Relaxed crystal structures

Zr16Mo4C19 (R3m), no spin, relaxed in r2SCAN:
{"group": "R3m", "cell": {"a": 6.569, "c": 39.959}, "sites": [["Zr", "3a", 0, 0, 0.2008], ["Zr", "9b", 0.4991, 0.5009, 0.1997], ["Zr", "3a", 0, 0, 0.7987], ["Zr", "9b", 0.5003, 0.4997, 0.7983], ["Zr", "3a", 0, 0, 0.3949], ["Zr", "9b", 0.5005, 0.4995, 0.3975], ["Zr", "3a", 0, 0, 0.6015], ["Zr", "9b", 0.4959, 0.5041, 0.6015], ["Mo", "3a", 0, 0, 0.0004], ["Mo", "9b", 0.5146, 0.4854, 0.0006], ["C", "3a", 0, 0, 0.4999], ["C", "9b", 0.4994, 0.5006, 0.4997], ["C", "3a", 0, 0, 0.0976], ["C", "9b", 0.4998, 0.5002, 0.0977], ["C", "3a", 0, 0, 0.9033], ["C", "9b", 0.4985, 0.5015, 0.9017], ["C", "3a", 0, 0, 0.6968], ["C", "9b", 0.5009, 0.4991, 0.6949], ["C", "9b", 0.498, 0.502, 0.3024]]}

Zr16Mo4C19O (R3m), no spin, relaxed in r2SCAN:
{"group": "R3m", "cell": {"a": 6.571, "c": 40.082}, "sites": [["Zr", "3a", 0, 0, 0.2008], ["Zr", "9b", 0.5002, 0.4998, 0.2004], ["Zr", "3a", 0, 0, 0.7996], ["Zr", "9b", 0.5006, 0.4994, 0.7992], ["Zr", "3a", 0, 0, 0.3951], ["Zr", "9b", 0.4996, 0.5004, 0.3987], ["Zr", "3a", 0, 0, 0.6005], ["Zr", "9b", 0.4983, 0.5017, 0.6023], ["Mo", "3a", 0, 0, 0.0025], ["Mo", "9b", 0.5229, 0.4771, 0.0001], ["C", "3a", 0, 0, 0.5001], ["C", "9b", 0.4997, 0.5003, 0.5001], ["C", "3a", 0, 0, 0.0982], ["C", "9b", 0.4993, 0.5007, 0.098], ["C", "3a", 0, 0, 0.9029], ["C", "9b", 0.4983, 0.5017, 0.9022], ["C", "3a", 0, 0, 0.6994], ["C", "9b", 0.4975, 0.5025, 0.6955], ["C", "9b", 0.4962, 0.5038, 0.3027], ["O", "3a", 0, 0, 0.3008]]}

Zr4MoC5 (R3m), no spin, relaxed in r2SCAN:
{"group": "R3m", "cell": {"a": 6.568, "c": 40.045}, "sites": [["Zr", "3a", 0, 0, 0.2008], ["Zr", "9b", 0.5006, 0.4994, 0.2006], ["Zr", "3a", 0, 0, 0.7991], ["Zr", "9b", 0.5003, 0.4997, 0.7988], ["Zr", "3a", 0, 0, 0.3953], ["Zr", "9b", 0.4993, 0.5007, 0.3976], ["Zr", "3a", 0, 0, 0.6005], ["Zr", "9b", 0.5004, 0.4996, 0.6031], ["Mo", "3a", 0, 0, 0.0019], ["Mo", "9b", 0.516, 0.484, -0.001], ["C", "3a", 0, 0, 0.4996], ["C", "9b", 0.5, 0.5, 0.4998], ["C", "3a", 0, 0, 0.0981], ["C", "9b", 0.4993, 0.5007, 0.0977], ["C", "3a", 0, 0, 0.9016], ["C", "9b", 0.4995, 0.5005, 0.9016], ["C", "3a", 0, 0, 0.6984], ["C", "9b", 0.4963, 0.5037, 0.6957], ["C", "9b", 0.4968, 0.5032, 0.3027], ["C", "3a", 0, 0, 0.3046]]}

Zr4MoC5 (R-3m), relaxed in PBEsol:
{"group": "R-3m", "cell": {"a": 3.25, "c": 39.765}, "sites": [["Zr", "6c", 0, 0, 0.2009], ["Zr", "6c", 0, 0, 0.3973], ["Mo", "3a", 0, 0, 0], ["C", "3b", 0, 0, 0.5], ["C", "6c", 0, 0, 0.0981], ["C", "6c", 0, 0, 0.3038]]}
